Relaxed crystal structures

MnF2 (P42/nmc), relaxed in r2SCAN+U:
{"group": "P4_2/nmc", "origin": 2, "cell": {"a": 3.662, "c": 5.237}, "sites": [["Mn", "2a", 0.75, 0.25, 0.75], ["F", "4d", 0.25, 0.25, 0.0369]]}

Li2MnF4 (Cmmm), relaxed in r2SCAN+U:
{"group": "Cmmm", "cell": {"a": 5.762, "b": 8.635, "c": 3.108}, "sites": [["Mn", "2a", 0, 0, 0], ["Li", "4f", 0.25, 0.25, 0.5], ["F", "4i", 0, 0.241, 0], ["F", "4h", 0.2399, 0, 0.5]]}

Li2MnF4 (I4/mmm), relaxed in r2SCAN+U:
{"group": "I4/mmm", "cell": {"a": 4.124, "c": 8.844}, "sites": [["Mn", "2a", 0, 0, 0], ["Li", "4d", 0, 0.5, 0.25], ["F", "4c", 0, 0.5, 0], ["F", "4e", 0, 0, 0.2391]]}

Li2MnF5 (C2/m), relaxed in r2SCAN+U:
{"group": "I2/m", "cell": {"a": 6.952, "b": 4.168, "c": 6.073, "beta": 91.1}, "sites": [["Mn", "2a", 0, 0, 0], ["F", "2b", 0, 0.5, 0], ["F", "4i", 0.2552, 0, -0.0934], ["F", "4i", 0.0671, 0, 0.2958], ["Li", "4i", 0.3052, 0.5, -0.0711]]}

BeMnF4 (I-42m), relaxed in r2SCAN+U:
{"group": "I-42m", "cell": {"a": 4.61, "c": 5.877}, "sites": [["Be", "2a", 0, 0, 0], ["Mn", "2b", 0, 0, 0.5], ["F", "8i", 0.1965, 0.1965, 0.146]]}

ZnMnF4 (P-4m2), relaxed in r2SCAN+U:
{"group": "P-4m2", "cell": {"a": 3.582, "c": 5.365}, "sites": [["Zn", "1a", 0, 0, 0], ["Mn", "1c", 0.5, 0.5, 0.5], ["F", "2g", 0, 0.5, 0.1692], ["F", "2g", 0, 0.5, 0.6856]]}

CoMnF4 (R-3m), relaxed in r2SCAN+U:
{"group": "R-3m", "cell": {"a": 3.59, "c": 17.612}, "sites": [["Co", "3a", 0, 0, 0], ["Mn", "3b", 0, 0, 0.5], ["F", "6c", 0, 0, 0.1222], ["F", "6c", 0, 0, 0.3724]]}
